Relaxed structures from a DFT study of an O vacancy in amorphous In-Ga-Zn oxide (In:Ga:Zn = 10:1:1)

They can include metastable forms and reference structures, such as a clean host or a free molecule. Learned potentials proposed many of the starting structures, and made any amorphous part.

A periodic cell (Ga6In60O104Zn6, charge +2), relaxed in r2SCAN:
176
Lattice="13.4252 0 0 0 13.4252 0 0 0 13.4252" pbc="T T T"
O 6.89 5.89 0.025
O 6.439 10.538 0.14
O 11.502 12.382 0.137
O 5.728 0.364 0.181
In 10.427 3.352 0.213
O 2.029 0.59 0.336
O 12.453 3.729 0.487
O 2.872 9.158 0.549
In 0.482 2.149 0.694
In 8.986 6.12 0.745
O 0.633 6.045 0.78
O 10.069 1.413 0.875
O 10.945 6.912 0.98
In 2.408 7.099 0.977
In 3.856 13.293 1.169
In 6.12 2.318 1.258
O 0.985 11.214 1.35
In 7.206 12.744 1.385
In 3.026 3.695 1.542
O 3.824 5.563 1.46
In 12.426 10.631 1.473
O 10.523 9.74 1.571
O 4.134 2.014 1.784
O 9.359 4.282 1.777
In 5.807 6.009 1.792
In 11.203 0.175 2.02
In 5.69 9.966 2.049
In 12.923 4.968 2.131
O 13.203 1.106 2.434
O 1.162 3.506 2.398
O 5.45 12.09 2.386
O 7.244 1.168 2.497
In 2.328 10.007 2.497
O 9.027 12.49 2.487
O 6.128 4.045 2.629
O 7.895 6.371 2.669
O 5.638 7.846 2.729
In 11.239 7.895 2.767
O 12.956 9.027 2.769
O 2.822 12.316 2.845
O 2.302 7.746 2.921
O 7.504 9.793 3.032
O 12.164 12.072 3.002
In 9.435 10.563 3.177
In 0.85 12.844 3.197
In 8.115 4.367 3.422
Ga 7.533 7.999 3.485
O 4.223 9.914 3.534
O 12.009 3.746 3.716
O 12.598 6.474 3.721
In 8.57 0.67 3.917
O 9.577 8.434 3.917
O 10.642 0.858 4.075
In 0.349 2.531 4.156
In 0.596 8.033 4.313
Zn 5.131 4.043 4.352
In 3.842 7.913 4.351
In 4.252 11.943 4.396
O 1.796 9.753 4.473
O 1.758 1.064 4.66
Zn 10.727 2.698 4.73
O 8.718 2.806 4.768
O 4.4 5.856 4.871
O 10.23 11.189 4.985
O 4.739 0.527 5.105
O 0.201 12.162 5.149
In 11.631 12.724 5.191
O 3.662 3.314 5.311
O 0.739 4.306 5.26
O 6.855 4.634 5.272
O 7.208 7.737 5.294
In 12.273 5.24 5.411
Ga 3.299 1.548 5.603
O 2.049 7.166 5.654
O 8.067 13.173 5.669
In 2.543 5.076 5.811
O 10.253 6.294 5.896
O 12.707 1.191 5.951
In 9.323 8.066 5.981
O 5.598 11.272 5.951
O 13.118 8.893 6.149
O 2.777 11.991 6.093
In 1.131 10.512 6.221
Ga 7.778 3.389 6.321
O 11.132 3.702 6.402
In 5.896 6.287 6.367
O 4.58 8.161 6.366
In 6.24 0.114 6.478
In 6.353 9.373 6.578
In 9.024 11.56 6.632
In 0.998 0.02 6.671
O 8.42 9.623 6.93
O 6.763 2.107 7.163
O 2.573 1.194 7.378
O 12.401 6.174 7.463
O 10.837 12.336 7.475
In 12.196 2.37 7.606
In 2.764 7.805 7.62
Ga 12.555 8.032 7.639
In 3.987 11.265 7.642
O 8.504 4.383 7.664
In 10.395 5.278 7.759
O 0.313 11.718 7.833
O 2.473 5.686 7.881
O 6.822 7.463 7.941
O 2.367 9.798 7.92
O 0.27 3.752 8.066
O 11.038 9.05 8.133
O 5.641 4.977 8.174
O 5.289 12.959 8.187
Zn 11.936 10.937 8.251
O 5.612 10.11 8.484
O 8.185 12.138 8.483
O 0.07 1.213 8.949
O 10.629 1.706 8.882
In 1.726 2.59 8.936
In 5.927 2.92 8.921
O 3.8 2.972 8.874
In 0.495 5.578 8.982
In 7.539 5.759 9.023
O 0.483 7.777 8.951
Zn 6.486 11.732 9.245
In 9.725 13.274 9.158
O 9.488 6.651 9.3
In 3.884 0.57 9.365
In 3.846 5.153 9.445
O 3.089 12.068 9.436
O 3.922 7.384 9.479
O 10.912 4.281 9.579
In 1.327 11.024 9.6
In 5.907 8.397 9.655
In 9.716 8.773 9.785
O 12.703 10.342 9.997
O 7.513 3.855 10.146
In 9.381 2.905 10.205
O 5.564 1.393 10.304
O 1.837 4.409 10.36
In 12.215 1.432 10.556
O 7.778 9.125 10.566
O 8.6 0.919 10.701
O 6.533 6.526 10.743
O 2.507 1.372 10.788
O 11.13 13.008 10.75
In 13.172 8.398 10.919
In 10.884 5.803 10.979
O 13.055 6.085 10.994
O 1.652 9.44 11.148
O 4.611 4.29 11.217
O 11.09 7.875 11.181
O 6.339 11.872 11.163
In 3.268 8.155 11.336
O 4.965 9.274 11.439
Zn 3.173 3.083 11.541
O 10.029 10.322 11.578
O 0.856 12.088 11.573
In 12.033 11.382 11.744
In 6.781 0.674 11.793
O 10.692 2.302 11.76
In 6.522 4.509 11.93
Ga 1.514 0.354 12.01
Zn 7.4 7.537 12.051
In 8.031 10.714 12.07
O 13.416 1.391 12.197
In 0.99 5.143 12.315
O 2.519 6.617 12.343
Ga 5.115 10.944 12.257
O 9.647 4.971 12.413
In 10.014 0.302 12.515
O 12.636 9.605 12.845
O 7.006 2.704 12.859
In 1.824 10.701 12.915
O 3.655 11.772 12.947
O 8.264 12.673 12.935
O 2.033 3.463 13.106
In 10.615 8.715 13.112
O 8.621 8.103 13.295

A periodic cell (Ga6In60O104Zn6, charge +2), relaxed in HSE06:
176
Lattice="13.4252 0 0 0 13.4252 0 0 0 13.4252" pbc="T T T"
O 6.894 5.868 0.008
O 6.429 10.467 0.114
O 11.497 12.39 0.142
O 5.735 0.364 0.185
In 10.444 3.338 0.236
O 2.056 0.61 0.318
O 12.447 3.702 0.554
O 2.861 9.167 0.57
In 0.503 2.159 0.686
In 9.001 6.095 0.745
O 0.668 6.029 0.773
O 10.087 1.399 0.887
O 10.942 6.911 1.024
In 2.419 7.117 0.974
In 3.859 13.294 1.157
In 6.121 2.317 1.258
O 0.987 11.194 1.347
O 3.832 5.575 1.442
In 7.203 12.768 1.399
In 3.038 3.713 1.5
In 12.436 10.621 1.5
O 10.532 9.75 1.593
O 4.136 2.035 1.743
O 9.335 4.26 1.772
In 5.816 6.004 1.765
In 11.254 0.196 2.018
In 5.697 9.972 2.047
In 12.953 4.981 2.135
O 13.241 1.113 2.427
O 1.195 3.522 2.382
O 5.452 12.082 2.364
O 7.257 1.188 2.503
In 2.329 10.007 2.497
O 8.987 12.476 2.507
O 6.115 4.048 2.618
O 7.889 6.353 2.658
O 5.634 7.833 2.712
In 11.238 7.889 2.794
O 12.938 9.017 2.791
O 2.821 12.339 2.844
O 2.307 7.752 2.921
O 7.507 9.766 3.008
O 12.195 12.095 2.995
In 9.421 10.56 3.181
In 0.858 12.852 3.226
In 8.092 4.345 3.405
Ga 7.523 7.981 3.465
O 4.219 9.912 3.518
O 12.043 3.746 3.731
O 12.613 6.467 3.736
In 8.582 0.658 3.915
O 9.573 8.432 3.916
O 10.647 0.862 4.062
In 0.384 2.567 4.126
In 3.865 7.893 4.319
In 0.605 8.045 4.318
Zn 5.124 4.041 4.357
In 4.228 11.936 4.4
O 1.755 9.789 4.451
O 1.723 1.079 4.673
Zn 10.737 2.706 4.735
O 8.724 2.818 4.766
O 4.403 5.851 4.885
O 10.212 11.245 4.969
O 4.704 0.519 5.12
O 0.189 12.169 5.163
In 11.63 12.741 5.193
O 3.641 3.31 5.307
O 0.754 4.315 5.264
O 6.849 4.626 5.26
O 7.195 7.723 5.273
In 12.291 5.237 5.426
Ga 3.269 1.55 5.613
O 2.076 7.179 5.629
O 8.037 13.181 5.662
In 2.549 5.087 5.802
O 10.273 6.329 5.932
O 5.564 11.265 5.94
O 12.669 1.155 6.018
In 9.276 8.048 5.959
O 2.764 11.983 6.095
O 13.141 8.882 6.174
In 1.129 10.512 6.225
Ga 7.778 3.398 6.316
O 4.599 8.157 6.331
O 11.149 3.711 6.415
In 5.911 6.282 6.359
In 6.221 0.137 6.468
In 6.34 9.383 6.557
In 9.02 11.583 6.631
In 0.97 0.012 6.687
O 8.398 9.648 6.836
O 6.761 2.121 7.164
O 2.534 1.191 7.378
O 12.406 6.173 7.467
O 10.817 12.325 7.5
In 12.186 2.375 7.638
O 8.498 4.427 7.632
In 2.808 7.813 7.574
In 3.98 11.266 7.635
Ga 12.541 8.031 7.654
In 10.397 5.285 7.768
O 0.32 11.706 7.846
O 2.473 5.708 7.859
O 6.83 7.455 7.928
O 2.376 9.784 7.908
O 0.263 3.756 8.093
O 5.644 4.972 8.166
O 11.043 9.053 8.192
O 5.277 12.96 8.168
Zn 11.932 10.938 8.275
O 5.612 10.103 8.465
O 8.19 12.145 8.485
O 10.62 1.699 8.908
In 1.719 2.591 8.935
In 5.924 2.922 8.922
O 3.796 2.951 8.858
O 0.053 1.244 8.994
In 0.501 5.59 8.979
In 7.545 5.758 9.02
O 0.44 7.774 8.988
Zn 6.481 11.736 9.232
In 9.719 13.273 9.176
O 9.489 6.648 9.322
In 3.882 0.569 9.355
In 3.848 5.149 9.406
O 3.936 7.379 9.443
O 3.079 12.074 9.412
O 10.877 4.283 9.584
In 5.923 8.396 9.639
In 1.325 11.033 9.614
In 9.73 8.747 9.835
O 12.708 10.369 10.032
O 7.523 3.849 10.137
In 9.384 2.892 10.234
O 5.57 1.376 10.281
O 1.867 4.439 10.334
In 12.201 1.407 10.589
O 7.784 9.119 10.574
O 8.594 0.915 10.727
O 6.545 6.529 10.726
O 2.51 1.371 10.773
O 11.108 12.996 10.775
In 13.153 8.418 10.923
In 10.902 5.788 10.99
O 13.062 6.059 10.999
O 4.623 4.288 11.166
O 11.102 7.855 11.215
O 1.643 9.444 11.155
O 6.341 11.859 11.162
In 3.251 8.156 11.266
O 4.936 9.272 11.393
Zn 3.178 3.09 11.51
O 10.014 10.3 11.611
O 0.877 12.088 11.586
In 6.767 0.678 11.793
O 10.688 2.285 11.781
In 12.015 11.374 11.774
In 6.51 4.51 11.908
Ga 1.52 0.36 12.005
Zn 7.402 7.534 12.052
In 8.024 10.722 12.07
O 0.001 1.392 12.206
Ga 5.117 10.916 12.247
In 1.039 5.18 12.292
O 2.542 6.654 12.341
O 9.7 4.957 12.438
In 9.998 0.289 12.539
O 6.951 2.708 12.846
O 12.612 9.603 12.86
In 1.84 10.703 12.921
O 3.671 11.757 12.949
O 8.25 12.665 12.95
O 2.037 3.483 13.079
In 10.617 8.703 13.147
O 8.651 8.045 13.293

A periodic cell (Ga6In60O104Zn6, charge +2), relaxed in r2SCAN:
176
Lattice="13.4252 0 0 0 13.4252 0 0 0 13.4252" pbc="T T T"
O 11.464 12.454 0.065
O 5.816 0.345 0.199
In 10.417 3.271 0.296
O 12.396 3.908 0.338
In 0.425 2.363 0.599
O 1.869 0.432 0.705
O 0.717 6.164 0.738
O 9.91 1.353 0.783
O 2.93 9.171 0.803
In 9.099 6.059 0.914
In 2.523 7.113 1.058
In 6.138 2.286 1.238
In 3.946 13.212 1.161
O 11.115 6.633 1.396
O 0.986 11.129 1.409
In 7.306 12.781 1.417
O 3.831 5.505 1.592
In 12.431 10.538 1.637
O 4.156 1.92 1.736
In 5.829 6.002 1.696
In 3.025 3.621 1.831
O 10.519 9.618 1.759
O 9.353 4.16 1.869
In 11.078 0.147 1.956
In 12.769 5.212 1.992
In 5.725 9.912 1.976
O 12.979 1.257 2.197
O 1.035 3.636 2.331
O 5.559 12.037 2.334
O 7.311 1.193 2.527
O 6.12 4.035 2.521
O 9.046 12.424 2.559
In 0.921 13.028 2.633
O 7.894 6.296 2.712
O 5.643 7.779 2.741
In 2.318 10.021 2.687
O 2.888 12.214 2.827
O 12.262 12.187 2.915
O 12.952 9.064 3.047
O 7.525 9.662 3.006
O 2.304 7.632 3.087
In 11.236 7.888 3.051
In 9.384 10.484 3.337
In 8.026 4.25 3.409
O 4.324 9.916 3.526
O 11.949 3.852 3.599
Ga 7.599 7.908 3.583
O 12.716 6.482 3.873
In 8.534 0.598 4.032
O 10.605 0.89 4.01
In 0.193 2.508 3.956
O 1.695 1.024 4.115
Zn 5.134 4.159 4.238
O 9.518 8.283 4.198
In 3.993 7.925 4.264
O 3.417 3.379 4.38
In 4.282 11.944 4.381
Zn 10.624 2.784 4.508
In 0.659 8.017 4.516
O 2.023 9.616 4.723
O 8.64 2.756 4.784
O 4.755 0.605 4.94
Ga 3.231 1.633 4.973
O 4.311 5.853 4.963
O 10.279 11.271 5.002
O 0.224 12.148 5.116
In 11.704 12.79 5.088
O 6.761 4.586 5.258
O 0.684 3.988 5.413
In 12.358 5.127 5.403
O 7.132 7.585 5.35
In 2.463 4.977 5.635
O 12.746 1.295 5.822
O 7.998 13.114 5.78
O 1.718 6.911 6.04
O 5.496 11.331 5.979
O 2.792 12.135 6.128
O 10.911 3.787 6.201
Ga 7.827 3.47 6.347
O 11.027 6.878 6.343
O 4.475 8.179 6.317
O 13.161 9.025 6.266
In 1.14 10.634 6.278
In 1.092 0.12 6.408
In 5.797 6.237 6.437
In 9.063 7.875 6.372
In 6.144 0.238 6.469
In 6.216 9.404 6.558
O 2.407 1.692 6.671
O 8.233 9.727 6.651
In 9.134 11.541 6.732
O 6.871 2.158 7.211
In 12.161 2.563 7.39
O 8.619 4.747 7.404
Ga 11.964 8.249 7.35
O 10.905 12.59 7.388
In 2.719 7.89 7.614
In 3.993 11.363 7.691
O 12.702 4.655 7.786
O 2.498 4.854 7.78
In 10.641 5.446 7.93
O 6.696 7.478 7.918
O 0.404 11.972 7.919
O 10.801 9.585 8.036
O 2.36 9.9 7.98
O 5.646 4.869 8.174
Zn 12.024 11.21 8.243
O 5.339 12.997 8.229
In 2.027 2.86 8.369
O 9.322 7.171 8.522
O 5.633 10.146 8.492
O 8.446 11.999 8.703
O 0.217 1.951 8.813
O 12.343 7.216 8.806
O 10.785 1.916 8.905
In 7.627 5.811 8.945
O 3.895 2.402 9.008
In 5.979 2.868 8.993
In 0.55 5.634 9.064
In 9.883 13.411 9.114
O 4.107 7.253 9.245
Zn 6.606 11.764 9.187
In 3.9 5.151 9.441
O 1.513 7.452 9.398
O 3.138 12.081 9.522
In 5.939 8.42 9.689
In 1.355 11.088 9.676
In 4.113 0.433 9.819
O 10.492 4.723 9.846
In 9.781 8.888 9.79
O 12.734 10.343 9.953
O 7.608 3.88 10.063
O 5.928 1.28 10.301
In 9.472 2.973 10.336
O 1.948 4.369 10.313
In 12.429 1.566 10.488
In 13.147 8.284 10.51
O 11.399 13.08 10.619
O 8.799 0.941 10.747
O 6.706 6.496 10.719
O 7.804 9.062 10.663
In 3.025 8.016 10.942
O 4.739 4.106 11.049
O 13.211 6.046 11.142
O 6.293 11.826 11.132
O 11.069 7.845 11.242
O 4.7 9.243 11.249
O 1.521 9.427 11.23
O 2.999 1.079 11.45
In 11.194 5.747 11.48
Zn 3.227 2.985 11.586
O 10.039 10.369 11.561
O 0.893 12.045 11.704
O 10.899 2.357 11.762
In 12.135 11.402 11.763
In 6.963 0.671 11.891
In 6.603 4.521 11.875
In 7.995 10.766 11.994
O 0.201 1.436 12.133
Zn 7.566 7.488 12.091
Ga 5.053 10.816 12.167
Ga 1.612 0.241 12.289
In 10.137 0.301 12.4
In 1.287 5.211 12.359
O 2.845 6.62 12.395
O 9.686 4.94 12.588
O 7.08 2.729 12.859
O 8.32 12.656 12.924
O 12.55 9.725 13.04
In 1.857 10.541 13.003
O 3.656 11.709 12.961
In 10.63 8.867 13.12
O 2.16 3.479 13.194
O 6.962 5.901 13.413
O 8.828 7.941 13.382
O 6.394 10.296 13.423

A periodic cell (Ga6In60O104Zn6, charge +2), relaxed in HSE06:
176
Lattice="13.4252 0 0 0 13.4252 0 0 0 13.4252" pbc="T T T"
O 11.437 12.51 0.023
O 5.811 0.377 0.194
In 10.436 3.289 0.29
O 12.41 3.864 0.405
In 0.426 2.346 0.607
O 1.907 0.421 0.689
O 9.947 1.373 0.781
O 0.735 6.111 0.774
O 2.872 9.154 0.789
In 9.137 6.053 0.928
In 2.512 7.108 1.059
In 6.142 2.307 1.243
In 3.969 13.205 1.155
O 0.997 11.12 1.422
In 7.31 12.815 1.399
O 3.861 5.519 1.535
O 11.121 6.535 1.537
O 4.161 1.961 1.709
In 3.036 3.649 1.67
In 5.855 6.014 1.699
In 12.466 10.487 1.686
O 9.309 4.136 1.839
O 10.542 9.603 1.771
In 11.112 0.147 1.927
In 12.783 5.182 2.031
In 5.775 9.925 1.988
O 13.025 1.232 2.207
O 1.106 3.593 2.328
O 5.584 12.029 2.281
O 7.31 1.205 2.519
O 6.127 4.053 2.528
O 9.039 12.429 2.534
In 0.952 13.024 2.615
O 7.921 6.3 2.714
O 5.673 7.781 2.743
In 2.347 10.012 2.67
O 2.91 12.218 2.82
O 12.274 12.178 2.89
O 7.561 9.65 3.003
O 2.342 7.629 3.088
In 11.247 7.855 3.1
O 12.954 9.011 3.067
In 9.402 10.498 3.308
In 8.033 4.257 3.405
O 4.337 9.916 3.501
O 12.012 3.816 3.624
Ga 7.634 7.904 3.598
O 12.751 6.458 3.936
In 8.548 0.602 4
O 10.611 0.878 3.985
In 0.259 2.502 3.96
O 1.697 0.99 4.171
Zn 5.141 4.137 4.244
O 9.539 8.297 4.215
In 4.029 7.92 4.251
In 4.236 11.913 4.418
Zn 10.653 2.768 4.515
In 0.698 7.994 4.521
O 3.485 3.339 4.613
O 2.002 9.634 4.689
O 8.659 2.766 4.771
O 4.342 5.859 4.947
O 4.73 0.551 4.976
O 10.241 11.303 4.986
Ga 3.22 1.591 5.073
O 0.175 12.115 5.149
In 11.687 12.788 5.069
O 6.789 4.594 5.251
O 0.736 3.968 5.422
In 12.414 5.086 5.431
O 7.166 7.594 5.365
In 2.507 4.97 5.665
O 7.972 13.127 5.733
O 12.724 1.283 5.857
O 1.779 6.907 6.039
O 5.473 11.292 5.984
O 2.767 12.096 6.124
O 10.928 3.79 6.202
Ga 7.828 3.463 6.334
O 4.49 8.18 6.299
O 13.186 8.982 6.278
In 1.128 10.606 6.275
In 1.044 0.076 6.423
In 5.818 6.238 6.416
O 11.006 6.891 6.36
In 9.081 7.915 6.38
In 6.146 0.238 6.467
In 6.22 9.396 6.586
O 8.232 9.745 6.689
In 9.098 11.579 6.713
O 2.379 1.588 6.764
O 6.855 2.161 7.196
In 12.147 2.562 7.409
O 8.612 4.711 7.427
Ga 11.967 8.235 7.356
O 10.87 12.577 7.4
In 2.739 7.894 7.614
In 3.981 11.354 7.684
O 12.698 4.678 7.772
O 2.488 4.831 7.791
In 10.613 5.435 7.895
O 6.669 7.468 7.924
O 0.398 11.946 7.925
O 2.359 9.891 7.971
O 10.814 9.563 8.06
O 5.644 4.866 8.16
O 5.313 12.996 8.203
Zn 12.006 11.213 8.255
In 2.008 2.854 8.372
O 9.3 7.168 8.516
O 5.617 10.134 8.504
O 8.398 12.078 8.66
O 12.35 7.221 8.818
O 10.758 1.922 8.898
O 0.182 2.016 8.86
In 7.614 5.807 8.935
O 3.884 2.433 9.02
In 5.977 2.872 8.981
In 9.869 -0.001 9.115
In 0.535 5.642 9.073
O 4.092 7.244 9.248
Zn 6.576 11.771 9.184
In 3.893 5.147 9.414
O 1.507 7.453 9.389
O 3.118 12.097 9.492
In 5.933 8.408 9.696
In 1.354 11.091 9.673
In 4.093 0.445 9.781
O 10.465 4.744 9.819
In 9.761 8.879 9.78
O 12.736 10.37 9.98
O 7.593 3.879 10.069
O 5.914 1.268 10.272
In 9.465 2.989 10.314
O 1.923 4.395 10.308
In 12.41 1.578 10.513
In 13.148 8.308 10.481
O 11.383 13.104 10.61
O 6.728 6.502 10.713
O 7.804 9.064 10.665
O 8.786 0.969 10.752
In 3.005 8.01 10.934
O 4.718 4.145 11.04
O 13.182 6.06 11.144
O 6.27 11.799 11.13
O 11.072 7.903 11.227
O 4.686 9.213 11.244
O 1.517 9.435 11.223
O 2.969 1.089 11.398
In 11.154 5.814 11.412
Zn 3.195 3.001 11.515
O 10.001 10.411 11.56
O 10.882 2.384 11.746
O 0.904 12.049 11.709
In 12.146 11.449 11.772
In 6.94 0.726 11.886
In 6.573 4.551 11.862
In 7.97 10.796 11.975
Zn 7.567 7.503 12.112
O 0.184 1.417 12.152
Ga 5.052 10.776 12.171
Ga 1.616 0.25 12.279
In 1.254 5.231 12.35
In 10.106 0.331 12.393
O 2.788 6.642 12.394
O 9.75 4.974 12.602
O 7.02 2.76 12.848
O 8.283 12.691 12.903
In 1.855 10.548 12.999
O 3.669 11.677 12.972
O 2.123 3.482 13.135
In 10.6 8.968 13.092
O 12.52 9.782 13.062
O 6.961 5.916 13.406
O 8.898 7.902 13.367
O 6.402 10.233 13.404

A periodic cell (Ga6In60O104Zn6), relaxed in r2SCAN:
176
Lattice="13.4252 0 0 0 13.4252 0 0 0 13.4252" pbc="T T T"
O 6.94 5.83 0.011
In 10.403 3.292 0.241
O 11.384 12.428 0.194
O 5.581 0.393 0.311
O 12.365 3.974 0.319
In 0.447 2.501 0.457
O 0.753 6.338 0.494
O 2.053 0.415 0.688
In 9.055 6.075 0.758
O 2.95 9.23 0.792
O 9.862 1.403 0.875
In 2.611 7.157 0.94
O 11.048 6.894 1.135
In 3.89 12.798 1.071
In 5.84 2.356 1.32
In 3.251 3.581 1.358
O 3.893 5.576 1.421
O 0.947 11.151 1.43
In 7.172 12.831 1.528
In 12.787 5.438 1.711
In 12.361 10.642 1.714
O 9.476 4.299 1.828
In 5.879 5.952 1.804
O 10.448 9.737 1.776
In 11.193 0.278 1.967
O 13.077 1.357 2.046
O 1.254 3.767 2.024
In 5.585 9.794 1.986
O 5.457 11.899 2.278
O 7.081 1.242 2.597
O 8.906 12.488 2.639
In 0.984 13.141 2.587
O 6.297 4.045 2.67
O 7.964 6.357 2.681
O 5.587 7.766 2.721
In 2.202 9.96 2.734
O 2.83 12.146 2.848
O 7.465 9.678 2.892
O 2.252 7.7 2.966
In 11.142 7.943 2.99
O 12.396 12.32 2.986
O 12.86 9.087 3.074
In 9.272 10.553 3.402
In 8.248 4.336 3.477
O 12.572 6.412 3.523
Ga 7.655 7.964 3.551
In 0.435 2.752 3.677
O 4.207 9.847 3.65
O 12.009 3.706 3.753
O 10.62 0.9 3.946
O 1.806 1.226 3.892
In 8.539 0.76 3.974
O 9.498 8.417 4.148
In 3.944 7.803 4.29
Zn 5.322 4.002 4.362
In 0.616 7.865 4.423
In 4.126 11.913 4.462
O 1.621 9.675 4.716
O 4.598 5.819 4.835
Zn 10.923 2.606 4.916
O 8.847 2.813 4.887
O 4.621 0.544 4.971
O 3.753 3.249 5.037
O 0.971 4.26 5.016
O 10.283 11.368 5.001
In 11.688 12.85 5.073
Ga 3.092 1.539 5.195
O 6.994 4.644 5.322
In 12.54 5.151 5.296
O 7.124 7.717 5.295
O 0.214 12.488 5.415
In 2.741 5.018 5.627
O 2.312 7.103 5.636
O 8.01 13.347 5.768
O 5.553 11.501 5.903
O 12.236 1.395 6.147
O 13.133 6.969 6.123
O 8.099 10.055 6.108
O 2.802 11.985 6.153
In 6.142 9.58 6.313
In 1.037 10.768 6.345
In 6.084 0.224 6.439
Ga 7.859 3.406 6.421
O 11.105 4.093 6.445
In 5.987 6.298 6.411
O 4.644 8.149 6.361
O 10.491 6.945 6.465
In 8.936 8.244 6.484
In 9.057 11.737 6.685
O 2.091 1.586 6.758
O 12.729 9.629 6.899
In 0.502 0.315 7.067
O 6.741 2.17 7.215
Ga 11.959 8.005 7.166
In 2.758 7.875 7.512
O 10.84 12.383 7.611
O 8.607 4.477 7.7
O 2.674 5.106 7.721
In 3.925 11.304 7.74
In 11.976 2.713 7.79
O 0.114 4.102 7.784
O 7.177 7.457 7.918
In 10.445 5.497 7.963
O 2.311 9.849 7.987
O 10.253 9.194 8.084
O 5.714 4.923 8.167
Zn 11.902 10.856 8.164
O 0.336 11.974 8.151
O 5.226 12.99 8.207
In 1.879 3.036 8.265
O 5.668 10.134 8.362
O 8.231 12.072 8.613
O 12.169 6.978 8.738
O 0.159 1.609 8.898
O 3.74 2.418 8.95
O 10.635 1.677 9.02
In 5.881 2.854 9.032
In 0.506 5.676 8.973
In 7.566 5.684 9.127
O 4.141 7.326 9.122
Zn 6.472 11.784 9.237
O 1.453 7.492 9.274
In 9.778 13.208 9.277
In 3.955 5.245 9.397
O 11.023 4.237 9.594
In 5.983 8.42 9.552
O 3.126 11.964 9.611
In 3.964 0.421 9.712
O 9.438 6.559 9.654
In 1.275 11.036 9.745
In 9.687 8.739 10.013
O 12.571 10.232 9.99
O 7.59 3.77 10.209
O 2 4.434 10.205
O 5.782 1.24 10.322
In 9.472 2.886 10.358
In 13.09 8.215 10.428
In 12.359 1.351 10.578
O 6.449 6.484 10.745
O 7.691 9.061 10.705
In 3.003 8.07 10.784
O 11.244 12.963 10.805
O 8.682 0.856 10.885
O 4.774 4.021 10.892
O 13.149 6.021 11.015
In 10.998 5.78 11.062
O 4.665 9.26 11.056
O 1.434 9.364 11.211
O 6.247 11.808 11.182
Zn 3.142 2.954 11.273
O 11.168 7.878 11.348
O 2.895 1.042 11.362
O 9.941 10.306 11.727
O 0.789 11.998 11.736
O 10.857 2.235 11.824
In 12.004 11.297 11.832
In 6.798 0.647 11.953
In 6.518 4.429 11.953
Zn 7.379 7.468 12.08
Ga 4.955 10.74 12.077
O 0.162 1.319 12.207
In 1.317 5.311 12.164
O 2.922 6.659 12.236
In 7.902 10.674 12.162
Ga 1.615 0.161 12.301
O 9.684 4.89 12.416
In 9.981 0.238 12.543
O 3.504 11.595 12.804
O 2.14 3.516 12.909
O 6.938 2.65 12.966
In 1.648 10.424 13.02
O 8.137 12.625 13.056
O 12.584 9.754 13.153
O 8.73 7.963 13.275
In 10.677 8.734 13.26
O 6.203 10.145 13.388
